Relaxed crystal structures

Rb2K2ZnP2 (R-3m), relaxed in LAK:
{"group": "R-3m", "cell": {"a": 5.697, "c": 27.188}, "sites": [["Rb", "6c", 0, 0, 0.2075], ["K", "6c", 0, 0, 0.3851], ["Zn", "3a", 0, 0, 0], ["P", "6c", 0, 0, 0.0817]]}

BaMgZnP2 (P3m1), relaxed in LAK:
{"group": "P3m1", "cell": {"a": 4.293, "c": 7.567}, "sites": [["Ba", "1a", 0, 0, 0], ["Zn", "1b", "1/3", "2/3", 0.624], ["Mg", "1c", "2/3", "1/3", 0.3857], ["P", "1b", "1/3", "2/3", 0.2885], ["P", "1c", "2/3", "1/3", 0.7229]]}
